Relaxed point defects in GeHf2SnPt2 (P-4m2)

Each is one defect in a periodic cell, named by the atoms that it adds and removes. Nearby atoms may have rearranged, and its site needn't be the most stable one. Unless it was free, the lattice is the bulk crystal's, which may come from another functional.

Ge in place of one Hf atom (Ge19Hf35Pt36Sn18, charge +3, atomic moments summing to 0.7 μB), relaxed in r2SCAN+rVV10:
108
Lattice="-4.3993 -13.1979 0 -8.7986 8.7986 -6.2292 4.3993 4.3993 -12.4585" pbc="T T T"
Pt -4.408 6.607 -17.182
Pt -4.408 10.993 -17.187
Sn -6.606 -2.204 -15.578
Hf -8.801 -0.001 -15.597
Hf -4.427 0 -15.593
Sn -6.601 2.212 -15.564
Hf -4.431 4.403 -15.583
Sn -6.613 6.614 -15.569
Sn -2.203 6.6 -15.576
Hf -4.408 8.797 -15.571
Hf -0.005 8.796 -15.573
Pt -2.208 -4.401 -13.967
Pt -6.612 0 -13.979
Pt -2.227 0.011 -13.989
Pt -6.611 4.405 -13.965
Pt -2.223 4.39 -13.985
Pt -6.606 8.798 -13.965
Pt -2.204 8.797 -13.967
Hf -2.193 -6.608 -12.471
Ge -4.405 -4.395 -12.463
Ge -0.038 -4.342 -12.465
Hf -6.608 -2.2 -12.464
Hf -2.23 -2.182 -12.463
Ge -8.805 0.007 -12.463
Ge -4.414 0.011 -12.465
Ge -0.02 0.003 -12.468
Hf -2.222 2.197 -12.468
Hf 2.171 2.171 -12.466
Ge -4.408 4.405 -12.456
Ge -0.007 4.398 -12.468
Ge 4.372 4.378 -12.466
Hf -2.207 6.59 -12.464
Ge -4.403 8.804 -12.461
Hf 2.182 -2.217 -12.442
Hf -6.617 2.197 -12.446
Hf -6.609 6.6 -12.448
Pt -4.388 -6.605 -10.962
Pt 0.068 -6.587 -11.025
Pt -4.411 -2.195 -10.954
Pt -4.412 2.203 -10.951
Pt -0.017 2.195 -10.961
Pt -8.798 -2.2 -10.949
Pt -0.018 -2.191 -10.95
Pt -8.813 2.19 -10.93
Pt -4.406 6.606 -10.943
Sn -2.17 -6.593 -9.372
Hf -4.393 -4.409 -9.357
Sn -10.994 -2.191 -9.356
Sn 2.189 2.198 -9.355
Hf 0.002 4.392 -9.358
Sn -2.191 6.596 -9.352
Hf -8.793 -4.393 -9.338
Hf -0.002 -4.397 -9.35
Sn -6.591 -2.2 -9.35
Sn -2.212 -2.197 -9.343
Hf -8.8 -0.021 -9.327
Hf -4.403 0.002 -9.341
Hf -0.017 0.001 -9.34
Sn -6.604 2.211 -9.34
Sn -2.208 2.199 -9.347
Hf -8.808 4.394 -9.327
Hf -4.399 4.402 -9.34
Sn -6.594 6.639 -9.323
Pt -2.191 -8.796 -7.757
Pt -6.586 -4.408 -7.744
Pt -2.195 -4.414 -7.743
Pt -10.989 -4.323 -7.667
Pt -11.004 -0.085 -7.655
Pt -6.598 0.003 -7.735
Pt -2.205 -0.006 -7.731
Pt -6.6 4.422 -7.74
Pt -2.191 4.393 -7.742
Ge -4.391 -8.802 -6.236
Hf -6.581 -6.622 -6.231
Hf -2.198 -6.615 -6.229
Ge -8.744 -4.429 -6.23
Ge -4.392 -4.406 -6.234
Ge -0.007 -4.392 -6.222
Ge -11.031 -2.226 -6.23
Hf -6.619 -2.209 -6.247
Hf -2.211 -2.213 -6.225
Ge -8.764 0.044 -6.233
Ge -4.399 -0.002 -6.228
Ge -0.004 0.001 -6.226
Hf -6.589 2.219 -6.23
Hf -2.196 2.193 -6.23
Hf 2.196 2.197 -6.242
Ge -8.806 4.404 -6.238
Ge -4.392 4.403 -6.235
Hf -6.606 6.612 -6.225
Pt -8.892 -2.199 -4.806
Pt -8.802 -6.603 -4.726
Pt -4.389 -6.619 -4.708
Pt -4.425 -2.211 -4.722
Pt -0.004 -2.196 -4.703
Pt -4.399 2.2 -4.723
Pt -0.001 2.195 -4.712
Hf -4.4 -8.82 -3.096
Sn -6.603 -6.601 -3.12
Sn -2.204 -6.632 -3.092
Hf -4.419 -4.416 -3.116
Sn -6.639 -2.197 -3.145
Sn -2.213 -2.207 -3.117
Hf -4.419 -0.009 -3.125
Hf -0.002 -0.001 -3.098
Sn -2.206 2.196 -3.116
Pt -2.215 -4.425 -1.513
Pt -2.214 -0.009 -1.516

One interstitial Ge atom (Ge19Hf36Pt36Sn18, charge +3, atomic moments summing to 0.7 μB), relaxed in r2SCAN+rVV10:
109
Lattice="-4.3993 -13.1979 0 -8.7986 8.7986 -6.2292 4.3993 4.3993 -12.4585" pbc="T T T"
Ge -6.602 0 -17.318
Pt -4.401 6.6 -17.187
Pt -4.394 10.991 -17.193
Hf -4.396 4.407 -15.575
Sn -6.601 6.605 -15.577
Sn -2.2 6.598 -15.578
Hf -4.406 8.784 -15.573
Sn -6.6 -2.28 -15.509
Hf -8.809 0.001 -15.539
Hf -4.383 -0.008 -15.525
Sn -6.602 2.279 -15.509
Pt -2.199 -4.395 -13.975
Pt -2.189 0.002 -13.966
Pt -2.207 4.392 -13.974
Pt -6.594 8.804 -13.972
Pt -6.596 -0.005 -13.944
Pt -6.594 4.433 -13.941
Pt -2.198 8.761 -13.939
Hf -2.218 -6.586 -12.467
Ge -4.397 -4.399 -12.461
Ge -0.011 -4.369 -12.479
Hf -2.199 -2.201 -12.46
Ge -0.001 0.001 -12.463
Hf -2.194 2.199 -12.46
Hf 2.183 2.191 -12.466
Ge -8.792 4.414 -12.459
Ge -4.398 4.403 -12.457
Ge -0.012 4.399 -12.468
Ge -4.399 8.796 -12.458
Hf -6.601 -2.214 -12.44
Ge -8.803 0.001 -12.446
Ge -4.389 0 -12.448
Hf -6.595 2.203 -12.446
Hf -6.6 6.619 -12.447
Hf -2.204 6.571 -12.448
Pt -4.394 -6.608 -10.955
Pt 0 -6.585 -10.963
Pt -4.395 -2.202 -10.956
Pt 0 -2.199 -10.956
Pt -8.8 2.204 -10.961
Pt -4.391 2.193 -10.957
Pt 0.004 2.195 -10.956
Pt -8.802 -2.206 -10.947
Pt -4.401 6.598 -10.939
Hf -8.798 -4.404 -9.356
Hf -4.38 -4.406 -9.358
Hf -8.797 0.004 -9.359
Sn -6.596 2.185 -9.36
Hf -8.805 4.398 -9.359
Hf -4.394 4.388 -9.353
Sn -2.199 -6.601 -9.346
Hf -0.003 -4.386 -9.342
Sn -11 -2.193 -9.347
Sn -6.595 -2.199 -9.349
Sn -2.198 -2.193 -9.348
Hf -4.394 -0.008 -9.346
Hf 0.003 -0.002 -9.347
Sn -2.194 2.196 -9.349
Sn 2.202 2.204 -9.349
Hf 0 4.391 -9.349
Sn -6.601 6.596 -9.346
Sn -2.192 6.597 -9.348
Pt -6.56 -4.403 -7.759
Pt -10.998 0.039 -7.769
Pt -6.601 4.362 -7.764
Pt -2.199 -8.803 -7.736
Pt -10.998 -4.399 -7.712
Pt -2.189 -4.401 -7.744
Pt -6.6 -0.006 -7.744
Pt -2.195 -0.002 -7.739
Pt -2.196 4.393 -7.742
Ge -8.667 -4.402 -6.306
Hf -11.004 -2.082 -6.27
Ge -4.387 4.376 -6.251
Hf -6.596 6.481 -6.269
Ge -4.393 -8.797 -6.235
Hf -6.581 -6.618 -6.236
Hf -2.199 -6.597 -6.236
Ge -4.388 -4.393 -6.239
Hf -6.585 -2.191 -6.236
Hf -2.196 -2.204 -6.233
Ge -8.793 0.024 -6.249
Ge -4.392 0.006 -6.242
Ge 0.002 0.008 -6.239
Hf -6.599 2.18 -6.233
Hf -2.196 2.192 -6.234
Hf 2.198 2.193 -6.23
Ge -8.807 4.382 -6.247
Pt -8.801 -6.608 -4.73
Pt -4.401 -6.591 -4.729
Pt -8.807 -2.194 -4.733
Pt -4.401 -2.198 -4.733
Pt 0 -2.187 -4.717
Pt -4.402 2.204 -4.732
Pt 0.002 2.2 -4.722
Hf -4.405 -8.79 -3.131
Sn -6.597 -6.591 -3.121
Sn -2.2 -6.578 -3.133
Hf -4.396 -4.394 -3.122
Sn -6.605 -2.204 -3.124
Sn -2.206 -2.197 -3.127
Hf -4.417 -0.002 -3.133
Hf -0.004 0.002 -3.127
Sn -2.204 2.204 -3.127
Hf -4.394 4.384 -3.113
Pt -2.2 -4.391 -1.512
Pt -2.24 0.003 -1.533
Ge -0.137 0.008 -0.083
Hf -2.204 -6.582 -0.005

One Hf vacancy (Ge18Hf35Pt36Sn18, charge -4), relaxed in r2SCAN+rVV10:
107
Lattice="-4.3993 -13.1979 0 -8.7986 8.7986 -6.2292 4.3993 4.3993 -12.4585" pbc="T T T"
Ge -8.803 0.003 -18.59
Pt -4.402 10.872 -17.292
Pt -4.406 6.577 -17.196
Hf -4.434 -4.373 -15.573
Sn -6.738 -2.069 -15.57
Hf -4.423 0.001 -15.558
Sn -6.734 2.068 -15.575
Sn -2.21 2.197 -15.575
Hf -4.43 4.37 -15.577
Sn -6.6 6.601 -15.579
Sn -2.225 6.597 -15.577
Hf -4.402 8.816 -15.588
Pt -2.212 -4.379 -13.976
Pt -2.18 0.01 -13.957
Pt -6.594 4.393 -13.978
Pt -2.21 4.398 -13.968
Pt -6.598 8.806 -13.974
Pt -2.199 8.802 -13.977
Pt -6.469 -0.001 -13.852
Ge -8.797 -0.002 -12.559
Hf -2.201 -6.605 -12.458
Ge -4.401 -4.397 -12.46
Ge -0.002 -4.365 -12.487
Hf -10.985 -2.201 -12.455
Hf -6.602 -2.206 -12.458
Hf -2.193 -2.194 -12.457
Ge 0.012 0.018 -12.457
Hf -6.604 2.197 -12.461
Hf 2.2 2.215 -12.458
Ge -8.795 4.399 -12.464
Ge -4.405 4.392 -12.462
Ge -0.004 4.405 -12.458
Hf -6.595 6.598 -12.468
Hf -2.191 6.603 -12.461
Ge -4.4 8.798 -12.464
Ge -4.366 0 -12.432
Hf -2.186 2.204 -12.449
Pt 0.001 -6.468 -11.065
Pt 0.009 -2.174 -10.962
Pt -4.394 6.592 -10.953
Pt -4.39 -6.596 -10.941
Pt -8.79 -2.211 -10.931
Pt -4.375 -2.21 -10.937
Pt -8.792 2.206 -10.934
Pt -4.381 2.204 -10.938
Pt 0.012 2.207 -10.935
Hf 0.007 -4.417 -9.359
Hf -8.791 -0.007 -9.37
Sn -2.068 -6.729 -9.346
Hf -8.788 -4.407 -9.342
Hf -4.364 -4.429 -9.342
Sn -11 -2.199 -9.348
Sn -6.582 -2.213 -9.348
Sn -2.175 -2.196 -9.341
Hf -4.386 -0.006 -9.345
Hf 0.032 0.03 -9.339
Sn -6.594 2.193 -9.35
Sn -2.187 2.21 -9.334
Sn 2.33 2.331 -9.341
Hf -8.796 4.403 -9.346
Hf -4.396 4.399 -9.342
Hf 0.024 4.403 -9.323
Sn -6.598 6.599 -9.347
Sn -2.192 6.592 -9.343
Pt -10.988 -4.401 -7.756
Pt -10.992 0.01 -7.755
Pt -6.586 -4.407 -7.735
Pt -2.193 -4.405 -7.746
Pt -6.59 -0.008 -7.74
Pt -2.191 0.005 -7.729
Pt -6.595 4.388 -7.749
Pt -2.217 4.403 -7.72
Pt -2.324 -8.799 -7.621
Ge -8.803 4.371 -6.257
Ge -4.432 -8.794 -6.203
Hf -6.612 -6.598 -6.219
Hf -2.184 -6.599 -6.23
Ge -8.802 -4.402 -6.229
Ge -4.393 -4.401 -6.234
Hf -11 -2.212 -6.232
Hf -6.609 -2.208 -6.228
Hf -2.191 -2.207 -6.234
Ge -8.807 -0.014 -6.244
Ge -4.4 0.001 -6.233
Ge 0.006 0.011 -6.223
Hf -6.609 2.194 -6.235
Hf -2.203 2.203 -6.219
Ge -4.418 4.405 -6.226
Hf -6.602 6.609 -6.227
Pt -8.814 -6.599 -4.709
Pt -4.414 -6.586 -4.713
Pt -8.807 -2.2 -4.715
Pt -4.401 -2.193 -4.73
Pt 0.003 -2.192 -4.723
Pt -4.415 2.204 -4.725
Pt -0.015 2.2 -4.706
Hf -4.405 -8.793 -3.113
Sn -6.615 -6.582 -3.113
Sn -2.203 -6.597 -3.128
Hf -4.399 -4.391 -3.117
Sn -2.203 -2.193 -3.12
Hf -4.412 0.005 -3.115
Hf -0.001 0.004 -3.087
Sn -2.222 2.214 -3.111
Pt -2.202 -4.403 -1.525
Pt -2.214 0.005 -1.53
Hf -2.199 -6.599 -0.01

Pt in place of one Sn atom (Ge18Hf36Pt37Sn17, charge -4), relaxed in r2SCAN+rVV10:
108
Lattice="-4.3993 -13.1979 0 -8.7986 8.7986 -6.2292 4.3993 4.3993 -12.4585" pbc="T T T"
Hf -6.599 6.578 -18.68
Pt -4.417 6.585 -17.193
Pt -4.389 11.013 -17.187
Sn -6.61 -2.207 -15.554
Hf -8.656 0.144 -15.571
Hf -4.543 0.141 -15.57
Pt -6.599 2.197 -15.571
Hf -4.546 4.254 -15.578
Sn -2.25 6.547 -15.585
Sn -6.597 6.61 -15.554
Hf -4.404 8.797 -15.587
Pt -2.228 -4.382 -13.996
Pt -2.206 0.011 -13.963
Pt -2.222 4.373 -13.97
Pt -6.596 8.842 -13.965
Pt -2.213 8.758 -13.974
Pt -6.599 -0.119 -13.865
Pt -6.596 4.515 -13.867
Hf -6.595 2.196 -12.624
Hf -2.261 -6.595 -12.499
Ge -4.414 -4.414 -12.466
Ge -0.025 -4.405 -12.467
Hf -2.188 -2.199 -12.462
Ge -4.408 -0.025 -12.459
Ge -0.002 -0.002 -12.461
Hf -2.215 2.192 -12.469
Hf 2.207 2.202 -12.455
Ge -4.417 4.409 -12.451
Ge -0.024 4.389 -12.469
Ge 4.374 4.415 -12.458
Hf -2.223 6.568 -12.462
Hf -6.599 -2.269 -12.418
Hf -10.991 -2.175 -12.44
Ge -8.787 -0.016 -12.448
Ge -8.781 4.416 -12.45
Hf -6.597 6.663 -12.419
Ge -4.406 8.802 -12.447
Pt -4.427 -6.614 -10.952
Pt -0.116 -6.594 -11.049
Pt 0.021 -2.207 -10.959
Pt -8.795 2.201 -10.965
Pt -4.393 2.196 -10.969
Pt 0.005 2.202 -10.952
Pt -8.811 -2.214 -10.914
Pt -4.371 -2.229 -10.934
Pt -4.396 6.614 -10.92
Sn -2.202 -6.603 -9.363
Hf -4.373 -0.012 -9.369
Hf 0.018 0.002 -9.353
Sn -6.594 2.203 -9.399
Sn -2.2 2.2 -9.353
Hf -8.794 4.397 -9.351
Hf 0.149 -4.54 -9.346
Hf -8.799 -4.398 -9.301
Hf -4.374 -4.42 -9.337
Sn -11.01 -2.196 -9.287
Sn -6.585 -2.209 -9.346
Sn -2.146 -2.243 -9.344
Hf -8.796 0.002 -9.339
Sn 2.237 2.251 -9.344
Hf -4.403 4.393 -9.349
Hf 0.007 4.396 -9.333
Sn -6.603 6.612 -9.319
Sn -2.202 6.59 -9.336
Pt -6.569 0.014 -7.77
Pt -2.186 -8.778 -7.726
Pt -11.004 -4.395 -7.703
Pt -6.57 -4.416 -7.743
Pt -2.17 -4.42 -7.731
Pt -11 0.005 -7.72
Pt -2.181 -0.004 -7.745
Pt -6.601 4.396 -7.738
Pt -2.201 4.39 -7.727
Hf -6.539 -2.198 -6.269
Ge -4.398 -8.791 -6.225
Hf -6.608 -6.6 -6.219
Hf -2.178 -6.6 -6.229
Ge -8.784 -4.39 -6.228
Ge -4.376 -4.407 -6.234
Hf -2.171 -2.212 -6.236
Ge -8.781 -0.013 -6.245
Ge -4.385 -0.001 -6.248
Ge 0.003 0.021 -6.222
Hf -6.616 2.189 -6.241
Hf -2.2 2.191 -6.228
Ge -8.802 4.399 -6.227
Ge -4.412 4.401 -6.231
Hf -6.604 6.612 -6.216
Hf -10.999 -2.194 -6.059
Pt -8.685 -2.199 -4.821
Pt -8.82 -6.588 -4.727
Pt -4.401 -6.596 -4.716
Pt -4.367 -2.204 -4.731
Pt -0.002 -2.174 -4.695
Pt -4.414 2.193 -4.735
Pt -0.004 2.213 -4.71
Hf -4.406 -8.786 -3.095
Sn -6.649 -6.555 -3.122
Sn -2.195 -6.603 -3.116
Hf -4.4 -4.403 -3.108
Sn -6.596 -2.21 -3.138
Sn -2.202 -2.205 -3.111
Hf -4.421 -0.009 -3.121
Hf -0.002 0.015 -3.083
Sn -2.221 2.203 -3.128
Hf -4.428 4.396 -3.131
Pt -2.195 -4.405 -1.503
Pt -2.228 -0.009 -1.524

Pt in place of one Ge atom (Ge17Hf36Pt37Sn18, charge -4), relaxed in r2SCAN+rVV10:
108
Lattice="-4.3993 -13.1979 0 -8.7986 8.7986 -6.2292 4.3993 4.3993 -12.4585" pbc="T T T"
Pt -4.41 6.556 -17.181
Pt -4.397 10.808 -17.083
Hf -8.79 -0.002 -15.778
Sn -6.602 -2.229 -15.573
Hf -4.418 -0.01 -15.601
Sn -6.611 2.214 -15.566
Hf -4.417 4.373 -15.579
Sn -6.601 6.602 -15.558
Sn -2.207 6.587 -15.582
Hf -4.396 8.723 -15.513
Pt -2.178 -4.407 -13.971
Pt -6.589 -0.004 -13.991
Pt -2.201 -0.006 -13.975
Pt -2.23 4.378 -13.978
Pt -6.586 4.408 -13.932
Pt -6.611 8.789 -13.926
Pt -2.162 8.772 -13.947
Hf -2.079 -6.706 -12.465
Ge -4.35 -4.431 -12.461
Hf -6.57 -2.204 -12.479
Hf -2.177 -2.207 -12.465
Ge -8.791 0.008 -12.52
Ge -4.397 -0.001 -12.475
Ge 0.027 0.039 -12.464
Hf -6.598 2.184 -12.462
Hf -2.186 2.192 -12.461
Hf 2.309 2.306 -12.462
Ge -4.398 4.385 -12.456
Ge -0.011 4.392 -12.488
Hf -2.163 6.567 -12.462
Ge -4.38 8.789 -12.461
Ge 0.005 -4.372 -12.441
Hf -6.6 6.597 -12.429
Pt -4.365 -6.618 -10.956
Pt -8.769 -2.178 -10.988
Pt -4.377 -2.193 -10.96
Pt -8.797 2.207 -10.951
Pt 0.015 2.212 -10.951
Pt -4.366 6.573 -10.968
Pt 0.006 -6.41 -10.855
Pt 0.004 -2.15 -10.942
Pt -4.394 2.191 -10.948
Hf -8.717 -4.4 -9.408
Hf -4.367 -4.406 -9.362
Sn -10.971 -2.206 -9.364
Sn -6.579 -2.193 -9.364
Hf -8.803 -0.001 -9.358
Hf 0.034 4.395 -9.358
Sn -6.573 6.605 -9.352
Sn -2.165 6.587 -9.356
Sn -2.181 -6.578 -9.333
Hf 0.004 -4.325 -9.288
Sn -2.199 -2.179 -9.336
Hf -4.395 0.004 -9.344
Hf 0.009 0.022 -9.32
Sn -6.603 2.21 -9.35
Sn -2.191 2.208 -9.349
Sn 2.213 2.18 -9.334
Hf -8.8 4.417 -9.323
Hf -4.393 4.398 -9.336
Pt -2.191 -8.796 -7.755
Pt -10.809 -4.397 -7.845
Pt -6.552 -4.403 -7.757
Pt -6.605 0 -7.753
Pt -2.204 -4.378 -7.708
Pt -11.004 -0.007 -7.745
Pt -2.202 0.015 -7.729
Pt -6.609 4.41 -7.74
Pt -2.183 4.402 -7.739
Ge -8.777 -4.408 -6.263
Hf -2.198 -10.987 -6.227
Ge -4.39 -8.801 -6.233
Hf -6.599 -6.597 -6.234
Hf -2.194 -6.605 -6.232
Pt -13.195 -4.399 -6.229
Ge -4.397 -4.405 -6.233
Ge -0.001 -4.385 -6.205
Hf -11.108 -2.307 -6.239
Hf -6.625 -2.211 -6.247
Hf -2.194 -2.182 -6.209
Ge -8.835 -0.04 -6.243
Ge -4.417 0.004 -6.247
Ge -0.007 0.006 -6.168
Hf -6.627 2.203 -6.243
Hf -2.193 2.211 -6.222
Ge -8.807 4.377 -6.212
Ge -4.429 4.432 -6.244
Hf -6.704 6.707 -6.233
Pt -4.42 2.22 -4.758
Pt -8.803 -6.592 -4.733
Pt -4.396 -6.608 -4.723
Pt -8.819 -2.222 -4.736
Pt -4.425 -2.218 -4.75
Pt -0.003 -2.194 -4.689
Pt 0.002 2.208 -4.705
Hf -4.472 -0.004 -3.179
Hf -4.393 -8.816 -3.099
Sn -6.604 -6.607 -3.123
Sn -2.201 -6.597 -3.113
Hf -4.398 -4.404 -3.116
Sn -6.624 -2.219 -3.133
Sn -2.229 -2.193 -3.122
Sn -2.224 2.195 -3.131
Hf -4.388 4.397 -3.122
Hf 0.003 0.005 -2.918
Pt -2.382 0.001 -1.614
Pt -2.191 -4.391 -1.511
Hf -2.204 -6.601 -0.005

Pt in place of one Sn atom (Ge18Hf36Pt37Sn17, charge -3, atomic moments summing to 0.7 μB), relaxed in r2SCAN+rVV10:
108
Lattice="-4.3993 -13.1979 0 -8.7986 8.7986 -6.2292 4.3993 4.3993 -12.4585" pbc="T T T"
Hf -6.6 6.579 -18.68
Pt -4.418 6.574 -17.183
Pt -4.386 11.022 -17.181
Sn -6.605 -2.202 -15.561
Hf -8.656 0.147 -15.572
Hf -4.505 0.114 -15.566
Pt -6.609 2.208 -15.584
Hf -4.535 4.247 -15.563
Sn -6.6 6.601 -15.558
Sn -2.247 6.552 -15.581
Hf -4.404 8.796 -15.588
Pt -2.224 -4.383 -13.995
Pt -2.202 0.009 -13.963
Pt -2.227 4.374 -13.97
Pt -6.595 8.831 -13.967
Pt -2.212 8.768 -13.974
Pt -6.577 -0.1 -13.868
Pt -6.616 4.493 -13.87
Hf -6.59 2.198 -12.585
Ge -0.019 -8.781 -12.459
Hf -2.248 -6.591 -12.495
Ge -4.411 -4.411 -12.467
Ge -0.023 -4.396 -12.475
Hf -2.188 -2.201 -12.461
Ge 0 -0.002 -12.458
Hf -2.212 2.192 -12.464
Hf 2.208 2.203 -12.453
Ge -0.021 4.39 -12.468
Hf -2.219 6.573 -12.465
Ge -4.405 8.8 -12.451
Hf -6.593 -2.252 -12.428
Hf -10.991 -2.18 -12.449
Ge -8.787 -0.007 -12.45
Ge -4.393 -0.02 -12.447
Ge -8.796 4.415 -12.44
Ge -4.417 4.404 -12.448
Hf -6.603 6.647 -12.426
Pt -4.422 -6.612 -10.955
Pt -0.095 -6.575 -11.044
Pt 0.017 -2.206 -10.954
Pt -8.792 2.199 -10.96
Pt -4.394 2.198 -10.96
Pt 0.006 2.202 -10.95
Pt -8.806 -2.21 -10.927
Pt -4.375 -2.224 -10.936
Pt -4.398 6.609 -10.928
Sn -2.2 -6.602 -9.363
Hf -4.379 -0.011 -9.358
Sn -6.595 2.203 -9.382
Hf 0.111 -4.515 -9.339
Hf -8.798 -4.399 -9.314
Hf -4.378 -4.418 -9.341
Sn -11.006 -2.195 -9.302
Sn -6.587 -2.208 -9.346
Sn -2.156 -2.234 -9.342
Hf -8.794 -0.001 -9.338
Hf 0.015 0.001 -9.35
Sn -2.199 2.2 -9.349
Sn 2.237 2.245 -9.345
Hf -8.796 4.398 -9.346
Hf -4.402 4.395 -9.344
Hf 0.01 4.397 -9.335
Sn -6.603 6.61 -9.324
Sn -2.201 6.589 -9.341
Pt -6.577 0.009 -7.758
Pt -2.176 -8.78 -7.733
Pt -11.003 -4.396 -7.713
Pt -6.574 -4.415 -7.746
Pt -2.179 -4.417 -7.733
Pt -10.996 0.002 -7.725
Pt -2.185 -0.004 -7.741
Pt -6.602 4.397 -7.733
Pt -2.199 4.392 -7.728
Hf -6.553 -2.203 -6.261
Ge -4.393 -8.792 -6.229
Hf -6.604 -6.6 -6.221
Hf -2.178 -6.599 -6.23
Ge -8.784 -4.402 -6.237
Ge -4.381 -4.406 -6.235
Hf -2.18 -2.211 -6.233
Ge -8.791 -0.014 -6.24
Ge -4.39 -0.001 -6.242
Ge 0.001 0.017 -6.223
Hf -6.616 2.189 -6.233
Hf -2.201 2.193 -6.228
Ge -8.802 4.398 -6.221
Ge -4.41 4.4 -6.229
Hf -6.6 6.613 -6.218
Hf -11 -2.202 -6.097
Pt -8.705 -2.22 -4.811
Pt -8.814 -6.589 -4.723
Pt -4.398 -6.597 -4.719
Pt -4.376 -2.204 -4.727
Pt -0.004 -2.176 -4.697
Pt -4.413 2.194 -4.73
Pt 0 2.211 -4.715
Hf -4.403 -8.788 -3.101
Sn -6.636 -6.563 -3.123
Sn -2.194 -6.603 -3.115
Hf -4.397 -4.403 -3.108
Sn -6.596 -2.211 -3.133
Sn -2.203 -2.203 -3.109
Hf -4.419 -0.008 -3.116
Hf -0.002 0.014 -3.09
Sn -2.217 2.203 -3.128
Hf -4.423 4.396 -3.129
Pt -2.194 -4.404 -1.501
Pt -2.223 -0.006 -1.52

Pt in place of one Ge atom (Ge17Hf36Pt37Sn18, charge -3, atomic moments summing to 0.7 μB), relaxed in r2SCAN+rVV10:
108
Lattice="-4.3993 -13.1979 0 -8.7986 8.7986 -6.2292 4.3993 4.3993 -12.4585" pbc="T T T"
Pt -4.408 6.56 -17.183
Pt -4.4 10.813 -17.11
Hf -8.807 -0.001 -15.776
Sn -6.604 -2.22 -15.581
Hf -4.416 -0.009 -15.6
Sn -6.611 2.212 -15.573
Hf -4.417 4.378 -15.578
Sn -6.602 6.603 -15.562
Sn -2.208 6.589 -15.582
Hf -4.398 8.735 -15.529
Pt -2.185 -4.406 -13.971
Pt -6.602 -0.003 -13.999
Pt -2.204 -0.005 -13.976
Pt -2.229 4.384 -13.976
Pt -2.172 8.781 -13.954
Pt -6.592 4.405 -13.939
Pt -6.608 8.793 -13.934
Hf -2.114 -6.679 -12.456
Ge -4.364 -4.42 -12.463
Ge 0.004 -4.363 -12.45
Hf -6.58 -2.198 -12.48
Hf -2.182 -2.204 -12.466
Ge -8.796 0.008 -12.517
Ge -4.405 0 -12.479
Ge 0.018 0.032 -12.465
Hf -6.601 2.184 -12.467
Hf -2.191 2.192 -12.462
Hf 2.276 2.276 -12.459
Ge -4.401 4.389 -12.456
Ge -0.026 4.395 -12.475
Hf -2.173 6.577 -12.462
Ge -4.386 8.793 -12.462
Hf -6.603 6.599 -12.434
Pt -4.374 -6.609 -10.953
Pt -8.776 -2.181 -10.983
Pt -4.383 -2.192 -10.963
Pt -8.797 2.207 -10.953
Pt -4.398 2.191 -10.953
Pt -4.373 6.58 -10.967
Pt 0.007 -6.417 -10.884
Pt 0.002 -2.152 -10.945
Pt 0.009 2.209 -10.949
Hf -8.725 -4.399 -9.394
Hf -4.371 -4.401 -9.359
Sn -10.975 -2.207 -9.359
Sn -6.583 -2.194 -9.363
Hf -8.801 -0.001 -9.358
Sn -6.603 2.206 -9.352
Hf 0.027 4.397 -9.357
Sn -2.173 6.589 -9.353
Sn -2.183 -6.576 -9.337
Hf 0.003 -4.332 -9.302
Sn -2.202 -2.18 -9.339
Hf -4.396 0.003 -9.345
Hf 0.006 0.019 -9.322
Sn -2.195 2.205 -9.348
Sn 2.207 2.181 -9.338
Hf -8.798 4.414 -9.327
Hf -4.391 4.397 -9.34
Sn -6.574 6.606 -9.349
Pt -2.189 -8.796 -7.76
Pt -10.815 -4.398 -7.816
Pt -6.553 -4.402 -7.754
Pt -6.602 -0.001 -7.751
Pt -2.201 -4.38 -7.713
Pt -11 -0.004 -7.748
Pt -2.201 0.012 -7.729
Pt -6.603 4.404 -7.744
Pt -2.184 4.399 -7.738
Ge -8.767 -4.407 -6.254
Hf -2.201 -10.988 -6.227
Ge -4.39 -8.804 -6.232
Hf -6.597 -6.598 -6.234
Hf -2.194 -6.605 -6.234
Pt -13.182 -4.391 -6.232
Ge -4.394 -4.404 -6.231
Ge -0.001 -4.385 -6.208
Hf -11.077 -2.274 -6.242
Hf -6.616 -2.209 -6.243
Hf -2.191 -2.184 -6.212
Ge -8.825 -0.032 -6.244
Ge -4.412 0.002 -6.245
Ge -0.005 0.007 -6.173
Hf -6.618 2.199 -6.241
Hf -2.19 2.206 -6.221
Ge -8.807 4.366 -6.225
Ge -4.419 4.422 -6.243
Hf -6.679 6.672 -6.241
Pt -8.803 -6.598 -4.733
Pt -4.395 -6.609 -4.724
Pt -8.813 -2.215 -4.733
Pt -4.417 -2.214 -4.744
Pt -0.001 -2.188 -4.686
Pt -4.413 2.213 -4.75
Pt 0.004 2.2 -4.699
Hf -4.461 -0.004 -3.163
Hf -4.393 -8.814 -3.101
Sn -6.604 -6.606 -3.124
Sn -2.2 -6.596 -3.117
Hf -4.401 -4.405 -3.118
Sn -6.619 -2.214 -3.129
Sn -2.224 -2.194 -3.117
Sn -2.216 2.195 -3.124
Hf -4.392 4.396 -3.121
Hf 0.004 -0.004 -2.916
Pt -2.381 0.001 -1.586
Pt -2.196 -4.392 -1.513
Hf -2.204 -6.6 -0.006
